Relaxed surfaces of ZrZn3 (Pm-3m)

Miller indices refer to the conventional cell with roughly a = 4.0 Å. A slab's termination, or an adsorbate's site, needn't be the most stable one. Unless it was free, the lattice is the bulk crystal's, which may come from another functional.

A (100) slab (12 Zn and 4 Zr atoms), relaxed in r2SCAN with the first 8 atoms held:
16
Lattice="4.0337 0 0 0 4.0337 0 0 0 29.118" pbc="T T F"
Zr 0 0 11.534
Zn 2.017 2.017 11.534
Zn 2.017 0 13.551
Zn 0 2.017 13.551
Zr 0 0 15.567
Zn 2.017 2.017 15.567
Zn 2.017 0 17.584
Zn 0 2.017 17.584
Zr 0 0 7.518
Zn 2.017 2.017 7.779
Zn 2.017 0 9.527
Zn 0 2.017 9.527
Zn 2.017 2.017 19.468
Zr 0 0 19.621
Zn 2.017 0 21.48
Zn 0 2.017 21.48

A (111) slab (21 Zn and 7 Zr atoms), relaxed in r2SCAN:
28
Lattice="5.7046 0 0 2.8523 4.9403 0 0 0 28.9732" pbc="T T F"
Zr 0 0 7.533
Zn 2.852 0.143 7.64
Zn 1.55 2.399 7.64
Zn 4.155 2.399 7.64
Zr 5.705 3.294 9.774
Zn 1.369 0.791 9.903
Zn 4.335 0.791 9.903
Zn 2.852 3.359 9.903
Zr 2.852 1.647 12.175
Zn 5.705 1.668 12.164
Zn 4.297 4.106 12.164
Zn 7.112 4.106 12.164
Zr 0 0 14.487
Zn 2.852 0 14.487
Zn 1.426 2.47 14.487
Zn 4.278 2.47 14.487
Zn 1.445 0.834 16.809
Zn 4.26 0.834 16.809
Zn 2.852 3.272 16.809
Zr 5.705 3.294 16.799
Zn 5.705 1.581 19.071
Zn 4.222 4.15 19.071
Zn 7.188 4.15 19.071
Zr 2.852 1.647 19.2
Zn 4.402 2.542 21.334
Zn 7.007 2.542 21.334
Zn 5.705 4.798 21.334
Zr 0 0 21.44

A (110) slab (30 Zn and 10 Zr atoms), relaxed in r2SCAN:
40
Lattice="5.7046 0 0 0 8.0675 0 0 0 29.2614" pbc="T T F"
Zn 1.601 6.051 7.771
Zn 4.104 6.051 7.771
Zr 0 4.095 8.934
Zr 0 8.006 8.934
Zn 2.852 4.046 8.958
Zn 2.852 8.055 8.958
Zn 1.429 2.017 10.22
Zn 4.275 2.017 10.22
Zn 1.345 6.051 10.501
Zn 4.36 6.051 10.501
Zn 0 0.023 11.783
Zr 2.852 0.025 11.777
Zn 0 4.01 11.783
Zr 2.852 4.008 11.777
Zn 1.387 2.017 13.155
Zn 4.318 2.017 13.155
Zn 1.441 6.051 13.221
Zn 4.263 6.051 13.221
Zr 0 0 14.631
Zn 2.852 0 14.631
Zr 0 4.034 14.631
Zn 2.852 4.034 14.631
Zn 1.441 2.017 16.041
Zn 4.263 2.017 16.041
Zn 1.387 6.051 16.106
Zn 4.318 6.051 16.106
Zn 0 4.057 17.479
Zr 2.852 4.059 17.484
Zn 0 8.044 17.479
Zr 2.852 8.042 17.484
Zn 1.345 2.017 18.76
Zn 4.36 2.017 18.76
Zn 1.429 6.051 19.042
Zn 4.275 6.051 19.042
Zn 2.852 0.012 20.303
Zr 0 0.061 20.328
Zr 0 3.973 20.328
Zn 2.852 4.022 20.303
Zn 1.601 2.017 21.491
Zn 4.104 2.017 21.491

A (211) slab (42 Zn and 14 Zr atoms), relaxed in r2SCAN:
56
Lattice="5.7046 0 0 0 13.9732 0 0 0 26.5273" pbc="T T F"
Zn 1.312 0.294 7.577
Zn 4.393 0.294 7.577
Zr 0 2.596 8.379
Zn 2.852 2.517 8.533
Zr 0 9.429 8.632
Zn 1.285 11.96 8.618
Zn 4.42 11.96 8.618
Zn 1.594 4.717 9.335
Zn 4.111 4.717 9.335
Zn 2.852 10.1 9.317
Zn 0 6.942 9.945
Zr 2.852 13.97 9.891
Zn 0 0.19 10.023
Zr 2.852 7.169 10.065
Zn 1.403 2.312 10.832
Zn 4.302 2.312 10.832
Zn 1.264 9.127 11.033
Zn 4.441 9.127 11.033
Zr 0 11.611 11.284
Zr 0 4.634 11.624
Zn 2.852 11.736 11.706
Zn 2.852 4.794 11.797
Zn 1.403 13.965 12.371
Zn 4.301 13.965 12.371
Zn 1.376 6.952 12.573
Zn 4.328 6.952 12.573
Zn 0 2.329 13.264
Zr 2.852 2.329 13.264
Zn 0 9.315 13.264
Zr 2.852 9.315 13.264
Zn 1.376 11.679 13.954
Zn 4.328 11.679 13.954
Zn 1.403 4.666 14.156
Zn 4.301 4.666 14.156
Zn 2.852 13.837 14.73
Zn 2.852 6.895 14.821
Zr 0 0.024 14.904
Zr 0 7.02 15.243
Zn 1.264 9.504 15.494
Zn 4.441 9.504 15.494
Zn 1.403 2.346 15.695
Zn 4.302 2.346 15.695
Zn 0 4.468 16.504
Zr 2.852 11.462 16.462
Zr 2.852 4.661 16.636
Zn 0 11.689 16.582
Zn 2.852 8.531 17.211
Zn 1.594 13.914 17.193
Zn 4.111 13.914 17.193
Zn 1.285 6.671 17.909
Zn 4.42 6.671 17.909
Zr 0 9.202 17.895
Zn 2.852 2.141 17.995
Zr 0 2.062 18.148
Zn 1.312 4.363 18.951
Zn 4.393 4.363 18.951

A (221) slab (24 Zn and 8 Zr atoms), relaxed in r2SCAN:
32
Lattice="5.7046 0 0 2.8523 8.5568 0 0 0 25.7566" pbc="T T F"
Zn 3.016 7.188 8.034
Zr 5.809 7.752 8.336
Zn 5.161 0.953 8.542
Zn 4.376 5.245 8.888
Zn 7.043 5.189 8.868
Zr 2.9 2.713 9.514
Zn 5.746 3.17 9.495
Zn 1.357 0.482 10.222
Zn 3.837 0.346 10.677
Zr 2.684 6.702 10.765
Zn 5.552 6.569 10.919
Zn 4.163 4.317 11.521
Zn 7.097 4.271 11.545
Zr 5.582 1.926 12.123
Zn 2.718 2.04 12.292
Zn 4.263 8.135 12.726
Zn 7.115 8.028 13.031
Zn 2.717 5.565 13.465
Zr 5.582 5.68 13.634
Zn 1.394 3.335 14.211
Zn 4.163 3.289 14.235
Zn 5.551 1.037 14.838
Zr 2.683 0.904 14.992
Zn 3.836 7.26 15.08
Zn 7.062 7.124 15.535
Zr 2.901 4.892 16.243
Zn 5.747 4.437 16.26
Zn 1.339 2.418 16.89
Zn 4.376 2.361 16.867
Zn 5.16 6.653 17.215
Zr 2.959 8.412 17.421
Zn 3.018 0.416 17.723

A (311) slab (27 Zn and 9 Zr atoms), relaxed in r2SCAN:
36
Lattice="5.7046 0 0 2.8523 9.4599 0 0 0 24.7297" pbc="T T F"
Zn 4.394 5.053 7.647
Zn 7.017 5.054 7.647
Zr 5.705 0.098 7.846
Zn 1.252 2.609 8.216
Zn 4.452 2.609 8.213
Zn 2.853 6.92 8.736
Zn 2.853 0.761 8.787
Zr 5.704 7.238 8.759
Zr 2.853 4.216 9.887
Zn 5.705 4.503 10.062
Zn 4.095 8.858 10.165
Zn 7.315 8.856 10.164
Zr 5.703 1.795 10.873
Zn 4.22 6.423 11.183
Zn 7.191 6.422 11.183
Zn 2.852 1.821 11.416
Zn 1.426 3.87 12.365
Zn 4.278 3.87 12.365
Zn 2.852 8.6 12.365
Zr 5.705 8.6 12.365
Zn 5.705 5.919 13.313
Zn 1.366 1.318 13.546
Zn 4.337 1.317 13.546
Zr 2.853 5.945 13.856
Zn 4.094 8.344 14.565
Zn 7.314 8.342 14.565
Zn 2.852 3.236 14.668
Zr 5.703 3.524 14.842
Zn 5.704 6.979 15.943
Zr 2.852 0.502 15.97
Zn 5.704 0.82 15.993
Zn 1.6 5.131 16.514
Zn 4.105 5.131 16.517
Zr 2.852 7.642 16.883
Zn 1.54 2.686 17.083
Zn 4.163 2.687 17.083

A (100) slab (48 Zn and 16 Zr atoms), relaxed in r2SCAN:
64
Lattice="4.0337 0 0 0 16.1349 0 0 0 31.1349" pbc="T T F"
Zn 2.017 15.811 7.622
Zn 0 10.121 7.708
Zn 2.017 12.232 7.696
Zn 0 14.119 7.677
Zr 0 0.125 9.467
Zr 0 4.093 9.533
Zr 0 7.915 9.484
Zn 2.017 9.975 9.575
Zr 0 12.102 9.55
Zn 2.017 14.153 9.745
Zn 2.017 2.076 9.782
Zn 2.017 6.002 9.835
Zn 2.017 0.029 11.541
Zn 2.017 8.068 11.523
Zn 0 10.036 11.502
Zn 2.017 12.092 11.537
Zn 0 14.169 11.542
Zn 0 2.071 11.56
Zn 2.017 4.043 11.585
Zn 0 6.036 11.588
Zn 2.017 2.028 13.512
Zn 2.017 10.084 13.459
Zr 0 12.103 13.523
Zn 2.017 14.132 13.481
Zr 0 0.023 13.56
Zr 0 4.038 13.609
Zn 2.017 6.058 13.553
Zr 0 8.072 13.562
Zn 0 10.091 15.537
Zn 2.017 12.117 15.525
Zn 0 14.131 15.535
Zn 2.017 0.014 15.57
Zn 0 2.023 15.598
Zn 2.017 4.049 15.61
Zn 0 6.064 15.599
Zn 2.017 8.081 15.565
Zr 0 12.106 17.526
Zr 0 0.005 17.573
Zr 0 4.035 17.612
Zr 0 8.09 17.575
Zn 2.017 10.096 17.623
Zn 2.017 14.125 17.582
Zn 2.017 2.016 17.676
Zn 2.017 6.064 17.654
Zn 0 14.103 19.547
Zn 2.017 0.001 19.612
Zn 0 1.969 19.633
Zn 2.017 4.025 19.598
Zn 0 6.102 19.593
Zn 2.017 8.097 19.594
Zn 0 10.139 19.574
Zn 2.017 12.11 19.55
Zn 2.017 14.07 21.3
Zn 2.017 6.085 21.39
Zn 2.017 10.143 21.353
Zn 2.017 1.908 21.56
Zr 0 4.035 21.584
Zr 0 12.161 21.602
Zr 0 8.193 21.668
Zr 0 15.983 21.65
Zn 0 2.054 23.427
Zn 2.017 4.165 23.439
Zn 0 6.051 23.458
Zn 2.017 7.743 23.513
